Relaxed structures from a DFT study of the N-terminated rock-salt TaN(111) / L12 Al3Sc(111) junction

They can include metastable forms and reference structures, such as a clean host or a free molecule. Learned potentials proposed many of the starting structures, and made any amorphous part.

The stack (57 Al, 52 N, 19 Sc and 52 Ta atoms), relaxed in r2SCAN under constraints:
180
Lattice="11.384 0 0 -5.692 9.8588 0 0 0 33" pbc="T T F"
Ta 1.751 0.506 6.5
Ta 10.07 1.264 6.5
Ta 7.006 2.022 6.5
Ta 3.941 2.781 6.5
Ta 0.876 3.539 6.5
Ta -2.189 4.297 6.5
Ta 6.13 5.056 6.5
Ta 3.065 5.814 6.5
Ta 0 6.573 6.5
Ta -3.065 7.331 6.5
Ta 5.254 8.089 6.5
Ta 2.189 8.848 6.5
Ta -0.876 9.606 6.5
N 6.568 0.253 7.742
N 3.503 1.011 7.742
N 0.438 1.77 7.742
N 8.757 2.528 7.742
N 5.692 3.286 7.742
N 2.627 4.045 7.742
N -0.438 4.803 7.742
N 7.881 5.561 7.742
N 4.816 6.32 7.742
N 1.751 7.078 7.742
N -1.314 7.836 7.742
N -4.378 8.595 7.742
N 3.941 9.353 7.742
Ta 0 0 8.984
Ta 8.319 0.758 8.984
Ta 5.254 1.517 8.984
Ta 2.189 2.275 8.984
Ta -0.876 3.033 8.984
Ta 7.443 3.792 8.984
Ta 4.378 4.55 8.984
Ta 1.314 5.309 8.984
Ta -1.751 6.067 8.984
Ta 6.568 6.825 8.984
Ta 3.503 7.584 8.984
Ta 0.438 8.342 8.984
Ta -2.627 9.1 8.984
N -3.077 7.234 10.125
N 10.036 1.1 10.218
N 0.99 3.597 10.187
N -2.26 4.426 10.241
N 6.164 4.943 10.249
N -0.072 6.543 10.241
N 5.222 8.228 10.244
N 2.331 8.928 10.168
N -0.841 9.665 10.199
N 1.729 0.519 10.264
N 6.952 2.007 10.251
N 3.903 2.784 10.253
N 2.956 5.741 10.264
Ta 4.79 6.36 11.294
Ta 0.28 1.919 11.395
Ta 8.867 2.556 11.357
Ta 1.698 7.265 11.433
Ta -1.526 7.972 11.445
Ta 6.636 0.092 11.536
Ta -0.448 4.634 11.507
Ta -4.317 8.453 11.478
Ta 3.554 0.962 11.613
Ta 7.768 5.707 11.632
Ta 5.546 3.273 11.676
Ta 2.575 3.984 11.718
Ta 3.867 9.341 11.721
N 0.04 0.03 12.577
N 7.446 3.791 12.577
N 1.234 5.441 12.56
N -1.719 6.039 12.6
N 5.426 1.472 12.725
N 2.062 2.108 12.743
N 0.25 8.234 12.695
N 8.248 0.964 12.76
N 4.343 4.666 12.772
N 6.322 6.817 12.836
N 3.462 7.428 12.754
N -0.994 2.995 12.877
N -2.772 9.118 12.855
Ta 3.907 2.694 13.926
Ta 0.898 3.63 13.897
Ta -3.091 7.21 13.932
Ta 2.054 8.868 13.862
Ta -0.88 9.616 13.927
Ta 10.047 1.076 14.031
Ta -2.421 4.404 14.038
Ta 2.849 5.667 13.999
Ta -0.06 6.459 13.967
Ta 5.179 8.245 13.989
Ta 1.466 0.46 14.062
Ta 6.957 2.229 14.093
Ta 6.075 4.961 14.056
N -0.528 4.792 15.026
N 1.632 7.057 15.001
N -1.328 7.801 14.985
N 6.499 0.304 15.149
N 3.389 0.874 15.204
N 0.393 1.861 15.234
N -4.375 8.571 15.243
N 3.812 9.157 15.243
N 8.751 2.501 15.336
N 2.604 3.929 15.323
N 7.706 5.748 15.343
N 4.552 6.205 15.296
N 5.494 3.343 15.42
Sc 8.209 0.48 16.408
Sc 5.126 1.422 16.417
Al 4.223 4.551 16.382
Al -1.051 2.425 16.537
Sc 7.457 3.966 16.494
Al 1.626 2.736 16.584
Al 7.155 7.16 16.612
Al 4.056 7.652 16.557
Al -3.178 9.659 16.6
Al 1.377 7.306 16.848
Al -1.385 7.528 16.831
Al -0.214 5.003 16.863
Al 5.609 8.194 18.802
Al 1.332 0.834 18.852
Al 9.887 0.808 18.873
Al 4.166 5.73 18.94
Al 6.987 0.857 19.013
Sc -0.08 3.292 19.017
Al 2.794 3.262 18.974
Al -1.621 5.723 18.974
Al 1.398 5.693 18.992
Al 7.006 5.714 18.99
Sc -2.931 8.228 19.019
Al -0.057 8.316 18.982
Al 4.167 0.844 19.088
Sc 5.588 3.302 19.071
Al 8.436 3.255 19.106
Sc 2.771 8.212 19.051
Sc 5.587 6.566 21.339
Al -0.102 1.622 21.375
Sc 2.724 1.626 21.379
Al 5.59 1.629 21.42
Sc 8.453 1.625 21.41
Al -1.53 4.102 21.406
Al 1.323 4.094 21.403
Al 4.153 4.104 21.394
Al 7.023 4.105 21.428
Al -2.955 6.554 21.394
Sc -0.099 6.565 21.35
Al 2.751 6.562 21.403
Al -4.377 9.025 21.38
Al -1.514 9.039 21.403
Al 1.326 9.038 21.407
Al 4.185 9.032 21.382
Al 1.328 2.45 23.781
Al 4.174 2.45 23.781
Al 7.02 2.45 23.781
Al 9.866 2.45 23.781
Al -0.095 4.914 23.781
Sc 2.751 4.914 23.781
Al 5.597 4.914 23.781
Sc 8.443 4.914 23.781
Al -1.518 7.379 23.781
Al 1.328 7.379 23.781
Al 4.174 7.379 23.781
Al 7.02 7.379 23.781
Al -2.941 9.844 23.781
Sc -0.095 9.844 23.781
Al 2.751 9.844 23.781
Sc 5.597 9.844 23.781
Al 1.328 0.806 26.153
Al 4.174 0.806 26.153
Al 7.02 0.806 26.153
Al 9.866 0.806 26.153
Sc -0.095 3.271 26.153
Al 2.751 3.271 26.153
Sc 5.597 3.271 26.153
Al 8.443 3.271 26.153
Al -1.518 5.736 26.153
Al 1.328 5.736 26.153
Al 4.174 5.736 26.153
Al 7.02 5.736 26.153
Sc -2.941 8.201 26.153
Al -0.095 8.201 26.153
Sc 2.751 8.201 26.153
Al 5.597 8.201 26.153

The stack (54 Al, 52 N, 18 Sc and 52 Ta atoms), relaxed in r2SCAN under constraints:
176
Lattice="11.384 0 0 -5.692 9.8588 0 0 0 33" pbc="T T F"
Ta 1.751 0.506 6.5
Ta 10.07 1.264 6.5
Ta 7.006 2.022 6.5
Ta 3.941 2.781 6.5
Ta 0.876 3.539 6.5
Ta -2.189 4.297 6.5
Ta 6.13 5.056 6.5
Ta 3.065 5.814 6.5
Ta 0 6.573 6.5
Ta -3.065 7.331 6.5
Ta 5.254 8.089 6.5
Ta 2.189 8.848 6.5
Ta -0.876 9.606 6.5
N 6.568 0.253 7.742
N 3.503 1.011 7.742
N 0.438 1.77 7.742
N 8.757 2.528 7.742
N 5.692 3.286 7.742
N 2.627 4.045 7.742
N -0.438 4.803 7.742
N 7.881 5.561 7.742
N 4.816 6.32 7.742
N 1.751 7.078 7.742
N -1.314 7.836 7.742
N -4.378 8.595 7.742
N 3.941 9.353 7.742
Ta 0 0 8.984
Ta 8.319 0.758 8.984
Ta 5.254 1.517 8.984
Ta 2.189 2.275 8.984
Ta -0.876 3.033 8.984
Ta 7.443 3.792 8.984
Ta 4.378 4.55 8.984
Ta 1.314 5.309 8.984
Ta -1.751 6.067 8.984
Ta 6.568 6.825 8.984
Ta 3.503 7.584 8.984
Ta 0.438 8.342 8.984
Ta -2.627 9.1 8.984
N 4.027 2.832 10.145
N 1.665 0.312 10.228
N 10.027 1.225 10.249
N 0.901 3.661 10.237
N -2.007 4.364 10.187
N 3.104 5.79 10.247
N 5.149 8.188 10.202
N 2.343 8.906 10.206
N -0.995 9.635 10.204
N 6.887 1.948 10.278
N 6.071 5.004 10.258
N -0.091 6.479 10.257
N -3.023 7.255 10.259
Ta 3.319 1.145 11.358
Ta 0.492 1.806 11.356
Ta 8.663 2.654 11.38
Ta 1.678 7.17 11.363
Ta 0.775 9.842 11.416
Ta 7.905 5.311 11.516
Ta -4.501 8.363 11.538
Ta 2.734 3.874 11.58
Ta 4.921 6.455 11.554
Ta -1.233 7.897 11.585
Ta 5.567 3.256 11.67
Ta -0.408 4.732 11.712
Ta 3.919 9.361 11.715
N -2.701 9.136 12.472
N 8.186 0.843 12.568
N 1.469 5.3 12.622
N 0.113 0.038 12.693
N 5.191 1.362 12.654
N -0.941 2.838 12.724
N -1.762 6.126 12.72
N 3.379 7.48 12.735
N 2.051 2.194 12.836
N 7.296 3.598 12.837
N 4.316 4.724 12.78
N 6.708 6.561 12.844
N 0.493 8.236 12.905
Ta 5.282 7.968 13.781
Ta 9.948 1.039 13.947
Ta 3.973 2.776 13.86
Ta -2.314 4.284 13.886
Ta 1.892 0.29 14.001
Ta 0.751 3.619 13.958
Ta 0.077 6.301 14.011
Ta -2.986 7.462 13.999
Ta 2.309 8.946 13.982
Ta -1.08 9.47 13.953
Ta 7.202 1.821 14.135
Ta 5.989 4.838 14.124
Ta 2.888 5.544 14.187
N 8.766 2.46 15.105
N 5.665 3.015 15.126
N 6.406 0.141 15.21
N 3.512 1.067 15.23
N 2.533 3.814 15.168
N 7.958 5.595 15.157
N 4.747 6.305 15.177
N -4.473 8.559 15.187
N 0.487 1.573 15.284
N -0.638 4.746 15.264
N 1.822 7.138 15.257
N -1.172 7.663 15.269
N 4.074 9.142 15.252
Al 5.227 1.453 16.2
Al 2.175 2.23 16.207
Al 0.474 8.267 16.215
Sc -1.025 2.891 16.346
Al -1.763 6.001 16.329
Al 3.553 7.466 16.256
Al 5.686 9.723 16.263
Sc 6.647 6.799 16.378
Al 2.778 1.523 18.718
Al 8.488 1.553 18.658
Al 4.191 4.013 18.683
Sc 7.053 4.007 18.734
Al -0.06 6.435 18.686
Al 2.737 6.44 18.729
Al -2.939 6.47 18.746
Al -4.337 8.908 18.69
Sc -1.476 8.903 18.674
Al 1.38 8.931 18.671
Al -0.099 1.538 18.77
Al 5.589 1.568 18.75
Sc 1.339 3.965 18.778
Al -1.507 4.058 18.837
Sc 4.218 8.908 18.768
Al 5.577 6.401 18.906
Sc 1.323 0.718 21.122
Al 4.18 0.701 21.119
Sc 7.022 0.71 21.112
Al 9.862 0.727 21.114
Al 2.781 3.166 21.116
Al 5.59 3.178 21.124
Al 8.452 3.167 21.129
Al 1.328 5.636 21.146
Al -2.927 8.12 21.116
Al -0.073 8.098 21.09
Al 2.752 8.099 21.121
Al -0.098 3.18 21.166
Sc 4.164 5.645 21.191
Al 7.023 5.637 21.164
Sc -1.518 5.657 21.159
Al 5.617 8.107 21.151
Al 1.333 2.355 23.524
Sc 4.179 2.355 23.524
Al 7.025 2.355 23.524
Sc 9.871 2.355 23.524
Al -0.09 4.82 23.524
Al 2.756 4.82 23.524
Al 5.602 4.82 23.524
Al 8.448 4.82 23.524
Al -1.513 7.285 23.524
Sc 1.333 7.285 23.524
Al 4.179 7.285 23.524
Sc 7.025 7.285 23.524
Al -2.936 9.749 23.524
Al -0.09 9.749 23.524
Al 2.756 9.749 23.524
Al 5.602 9.749 23.524
Al -0.09 1.534 25.897
Al 2.756 1.534 25.897
Al 5.602 1.534 25.897
Al 8.448 1.534 25.897
Al -1.513 3.998 25.897
Sc 1.333 3.998 25.897
Al 4.179 3.998 25.897
Sc 7.025 3.998 25.897
Al -2.936 6.463 25.897
Al -0.09 6.463 25.897
Al 2.756 6.463 25.897
Al 5.602 6.463 25.897
Al -4.359 8.928 25.897
Sc -1.513 8.928 25.897
Al 1.333 8.928 25.897
Sc 4.179 8.928 25.897

The stack (60 Al, 52 N, 20 Sc and 52 Ta atoms), relaxed in r2SCAN under constraints:
184
Lattice="11.384 0 0 -5.692 9.8588 0 0 0 33" pbc="T T F"
Ta 1.751 0.506 6.5
Ta 10.07 1.264 6.5
Ta 7.006 2.022 6.5
Ta 3.941 2.781 6.5
Ta 0.876 3.539 6.5
Ta -2.189 4.297 6.5
Ta 6.13 5.056 6.5
Ta 3.065 5.814 6.5
Ta 0 6.573 6.5
Ta -3.065 7.331 6.5
Ta 5.254 8.089 6.5
Ta 2.189 8.848 6.5
Ta -0.876 9.606 6.5
N 6.568 0.253 7.742
N 3.503 1.011 7.742
N 0.438 1.77 7.742
N 8.757 2.528 7.742
N 5.692 3.286 7.742
N 2.627 4.045 7.742
N -0.438 4.803 7.742
N 7.881 5.561 7.742
N 4.816 6.32 7.742
N 1.751 7.078 7.742
N -1.314 7.836 7.742
N -4.378 8.595 7.742
N 3.941 9.353 7.742
Ta 0 0 8.984
Ta 8.319 0.758 8.984
Ta 5.254 1.517 8.984
Ta 2.189 2.275 8.984
Ta -0.876 3.033 8.984
Ta 7.443 3.792 8.984
Ta 4.378 4.55 8.984
Ta 1.314 5.309 8.984
Ta -1.751 6.067 8.984
Ta 6.568 6.825 8.984
Ta 3.503 7.584 8.984
Ta 0.438 8.342 8.984
Ta -2.627 9.1 8.984
N 0.876 3.551 10.131
N 10.064 1.179 10.22
N 4.007 2.808 10.24
N 6.168 4.908 10.2
N -0.001 6.414 10.209
N -3.037 7.338 10.218
N 2.342 8.874 10.212
N 1.713 0.519 10.273
N 7.036 2.066 10.29
N -2.272 4.333 10.25
N 2.98 5.807 10.253
N 5.238 8.229 10.26
N -1.07 9.806 10.28
Ta 6.518 0.13 11.336
Ta 4.884 6.312 11.27
Ta -1.161 7.883 11.363
Ta 2.503 3.959 11.545
Ta -0.471 4.619 11.521
Ta 1.613 7.203 11.491
Ta 0.354 1.942 11.583
Ta 8.904 2.525 11.606
Ta 7.759 5.65 11.574
Ta -4.346 8.501 11.606
Ta 3.376 1.205 11.662
Ta 5.725 3.332 11.719
Ta 3.912 9.395 11.723
N 1.272 5.327 12.647
N -1.777 6.066 12.606
N 3.482 7.509 12.597
N -2.529 9.112 12.6
N 0.119 0.059 12.683
N 8.132 0.853 12.729
N 5.247 1.421 12.695
N 4.243 4.653 12.667
N 7.674 3.829 12.816
N 6.307 6.811 12.794
N 0.364 8.57 12.804
N 1.905 2.46 13.004
N -0.856 3.133 13.07
Ta -0.064 6.668 13.763
Ta 3.868 2.815 13.914
Ta 6.104 4.968 13.894
Ta 2.98 5.958 13.942
Ta -3.154 7.359 13.851
Ta 2.219 8.89 13.946
Ta 1.832 0.465 13.985
Ta 10.023 1.169 13.969
Ta 6.8 2.109 14.011
Ta 5.11 8.186 13.956
Ta -1.09 9.72 14.136
Ta -2.189 4.142 14.486
Ta 0.713 3.423 14.591
N -1.425 7.803 14.931
N 2.58 4.241 15.02
N -0.433 5.064 14.954
N 7.804 5.597 14.991
N 1.655 7.145 14.995
N 4.637 6.397 15.12
N -4.368 8.547 15.139
N 6.419 0.268 15.178
N 8.612 2.262 15.192
N 3.397 1.299 15.308
N 0.43 1.433 15.341
N 5.698 3.387 15.29
N 3.919 9.232 15.374
Al 10.905 0.19 16.745
Sc 8.09 0.331 16.691
Al 3.923 7.569 16.681
Sc 2.436 0.084 16.846
Sc 5.145 5.052 16.804
Al 1.113 7.382 16.822
Al -1.606 7.593 16.837
Al 5.391 0.086 16.911
Al 3.744 2.436 16.934
Al 9.331 2.777 16.946
Al 2.291 4.716 16.876
Al 8.073 5.213 16.867
Al 6.654 7.648 16.86
Al 6.536 2.746 16.993
Al 0.79 2.496 17.082
Sc -0.488 4.969 17.073
Sc 2.434 6.626 19.138
Al 3.814 4.194 19.247
Al 6.618 4.27 19.249
Al 5.247 6.685 19.193
Sc -3.27 6.752 19.176
Al 1.02 9.137 19.19
Al -4.749 9.183 19.191
Al 3.773 9.159 19.16
Al 2.351 1.721 19.257
Sc 5.216 1.741 19.268
Sc -0.563 1.762 19.281
Al 8.021 1.761 19.253
Al -0.412 6.686 19.313
Al -1.878 9.171 19.256
Al 0.93 4.191 19.363
Al -1.925 4.261 19.361
Al 0.95 0.926 21.637
Al 3.788 0.924 21.638
Al 6.656 0.92 21.627
Al 9.463 0.92 21.631
Sc 2.386 3.387 21.623
Al 5.221 3.422 21.631
Sc 8.048 3.396 21.632
Al -1.889 5.878 21.642
Al 0.968 5.869 21.639
Al 3.818 5.861 21.604
Al 6.637 5.875 21.619
Al -3.317 8.349 21.613
Sc -0.46 8.342 21.621
Al 2.386 8.329 21.598
Sc 5.217 8.335 21.564
Al -0.48 3.412 21.663
Sc 2.373 0.112 24.015
Al 5.219 0.112 24.015
Sc 8.065 0.112 24.015
Al 10.911 0.112 24.015
Al 0.95 2.577 24.015
Al 3.796 2.577 24.015
Al 6.642 2.577 24.015
Al 9.488 2.577 24.015
Sc -0.473 5.041 24.015
Al 2.373 5.041 24.015
Sc 5.219 5.041 24.015
Al 8.065 5.041 24.015
Al -1.896 7.506 24.015
Al 0.95 7.506 24.015
Al 3.796 7.506 24.015
Al 6.642 7.506 24.015
Sc -0.473 1.755 26.388
Al 2.373 1.755 26.388
Sc 5.219 1.755 26.388
Al 8.065 1.755 26.388
Al -1.896 4.22 26.388
Al 0.95 4.22 26.388
Al 3.796 4.22 26.388
Al 6.642 4.22 26.388
Sc -3.319 6.684 26.388
Al -0.473 6.684 26.388
Sc 2.373 6.684 26.388
Al 5.219 6.684 26.388
Al -4.742 9.149 26.388
Al -1.896 9.149 26.388
Al 0.95 9.149 26.388
Al 3.796 9.149 26.388

One of the parted halves (52 N and 52 Ta atoms), relaxed in r2SCAN with the first 39 atoms held:
104
Lattice="11.384 0 0 -5.692 9.8588 0 0 0 33" pbc="T T F"
Ta 1.751 0.506 6.5
Ta 10.07 1.264 6.5
Ta 7.006 2.022 6.5
Ta 3.941 2.781 6.5
Ta 0.876 3.539 6.5
Ta -2.189 4.297 6.5
Ta 6.13 5.056 6.5
Ta 3.065 5.814 6.5
Ta 0 6.573 6.5
Ta -3.065 7.331 6.5
Ta 5.254 8.089 6.5
Ta 2.189 8.848 6.5
Ta -0.876 9.606 6.5
N 6.568 0.253 7.742
N 3.503 1.011 7.742
N 0.438 1.77 7.742
N 8.757 2.528 7.742
N 5.692 3.286 7.742
N 2.627 4.045 7.742
N -0.438 4.803 7.742
N 7.881 5.561 7.742
N 4.816 6.32 7.742
N 1.751 7.078 7.742
N -1.314 7.836 7.742
N -4.378 8.595 7.742
N 3.941 9.353 7.742
Ta 0 0 8.984
Ta 8.319 0.758 8.984
Ta 5.254 1.517 8.984
Ta 2.189 2.275 8.984
Ta -0.876 3.033 8.984
Ta 7.443 3.792 8.984
Ta 4.378 4.55 8.984
Ta 1.314 5.309 8.984
Ta -1.751 6.067 8.984
Ta 6.568 6.825 8.984
Ta 3.503 7.584 8.984
Ta 0.438 8.342 8.984
Ta -2.627 9.1 8.984
N -0.901 9.616 10.133
N 1.83 0.545 10.23
N 6.944 1.858 10.206
N 0.888 3.435 10.205
N -1.964 4.319 10.247
N 3.059 5.723 10.173
N 5.361 8.145 10.176
N 10.079 1.317 10.259
N 3.881 2.772 10.265
N 6.004 5.222 10.265
N 0.073 6.488 10.25
N -3.213 7.46 10.256
N 2.057 8.939 10.251
Ta 5.802 3.367 11.35
Ta 7.936 5.526 11.314
Ta -1.321 7.767 11.334
Ta 8.573 2.662 11.373
Ta 4.647 6.555 11.449
Ta 3.885 9.296 11.399
Ta 1.891 7.108 11.457
Ta 6.334 0.235 11.63
Ta 3.65 0.912 11.621
Ta 0.477 1.717 11.637
Ta 2.527 4.101 11.595
Ta -0.218 4.711 11.615
Ta -4.485 8.804 11.623
N 8.173 0.784 12.673
N 2.403 2.309 12.746
N -1.066 2.981 12.714
N 7.412 3.914 12.711
N 4.399 4.699 12.662
N -1.736 6.01 12.671
N 6.555 6.876 12.667
N 0.48 8.236 12.736
N -2.642 8.934 12.72
N 11.09 0.018 12.821
N 5.261 1.785 12.781
N 1.373 5.523 12.833
N 3.425 7.73 12.86
Ta 1.676 0.561 13.929
Ta 0.884 3.546 13.875
Ta -0.912 9.641 13.893
Ta 6.933 1.913 14.115
Ta 6.087 5.059 14.133
Ta 3.026 5.705 14.146
Ta 10.156 1.327 14.212
Ta -2.183 4.278 14.153
Ta 0.002 6.571 14.23
Ta -3.072 7.397 14.19
Ta 5.247 8.154 14.174
Ta 3.903 2.636 14.267
Ta 2.205 8.815 14.298
N 8.687 2.557 14.94
N 7.862 5.585 14.916
N 4.817 6.352 14.943
N 6.564 0.244 15.003
N 3.463 0.955 15.002
N 0.417 1.796 15.009
N 5.706 3.352 14.965
N 2.678 4.04 15.003
N -0.492 4.823 14.969
N -1.333 7.792 14.957
N -4.404 8.58 14.983
N 1.748 7.085 15.071
N 3.894 9.393 15.073

One of the parted halves (60 Al and 20 Sc atoms), relaxed in r2SCAN with the first 32 atoms held:
80
Lattice="11.384 0 0 -5.692 9.8588 0 0 0 33" pbc="T T F"
Al 0.229 1.262 23.833
Al 3.075 1.262 23.833
Al 5.921 1.262 23.833
Al 8.767 1.262 23.833
Al -1.194 3.727 23.833
Sc 1.652 3.727 23.833
Al 4.498 3.727 23.833
Sc 7.344 3.727 23.833
Al -2.617 6.191 23.833
Al 0.229 6.191 23.833
Al 3.075 6.191 23.833
Al 5.921 6.191 23.833
Al -4.04 8.656 23.833
Sc -1.194 8.656 23.833
Al 1.652 8.656 23.833
Sc 4.498 8.656 23.833
Sc -1.194 2.084 26.206
Al 1.652 2.084 26.206
Sc 4.498 2.084 26.206
Al 7.344 2.084 26.206
Al -2.617 4.548 26.206
Al 0.229 4.548 26.206
Al 3.075 4.548 26.206
Al 5.921 4.548 26.206
Sc -4.04 7.013 26.206
Al -1.194 7.013 26.206
Sc 1.652 7.013 26.206
Al 4.498 7.013 26.206
Al -5.463 9.478 26.206
Al -2.617 9.478 26.206
Al 0.229 9.478 26.206
Al 3.075 9.478 26.206
Al 0.246 1.249 16.571
Al 5.937 1.249 16.571
Al 3.054 1.252 16.567
Al 8.745 1.253 16.566
Al -1.199 3.75 16.569
Al 4.493 3.749 16.569
Al -2.601 6.179 16.572
Al 0.208 6.182 16.566
Al 3.092 6.178 16.572
Al 5.899 6.182 16.566
Al -4.044 8.678 16.569
Al 1.648 8.679 16.569
Sc 1.649 3.726 16.741
Sc 7.341 3.727 16.741
Sc -1.197 8.656 16.741
Sc 4.495 8.656 16.741
Al 1.65 2.06 19.032
Al 7.342 2.06 19.033
Al -2.599 4.559 19.033
Al 0.208 4.559 19.035
Al 3.093 4.559 19.033
Al 5.9 4.559 19.034
Al -1.196 6.99 19.033
Al 4.496 6.99 19.032
Al -5.445 9.488 19.033
Al -2.638 9.488 19.035
Al 0.247 9.488 19.033
Al 3.054 9.488 19.034
Sc -1.195 2.083 19.103
Sc 4.497 2.083 19.103
Sc -4.041 7.012 19.103
Sc 1.65 7.012 19.103
Sc 1.651 0.44 21.434
Sc 7.343 0.44 21.434
Sc -1.195 5.37 21.434
Sc 4.497 5.37 21.434
Al 4.497 0.436 21.451
Al 10.188 0.436 21.451
Al 0.232 2.907 21.451
Al 3.07 2.907 21.452
Al 5.924 2.907 21.452
Al 8.762 2.907 21.451
Al 1.65 5.365 21.452
Al 7.343 5.365 21.452
Al -2.614 7.837 21.452
Al 0.224 7.836 21.452
Al 3.078 7.837 21.451
Al 5.916 7.836 21.452
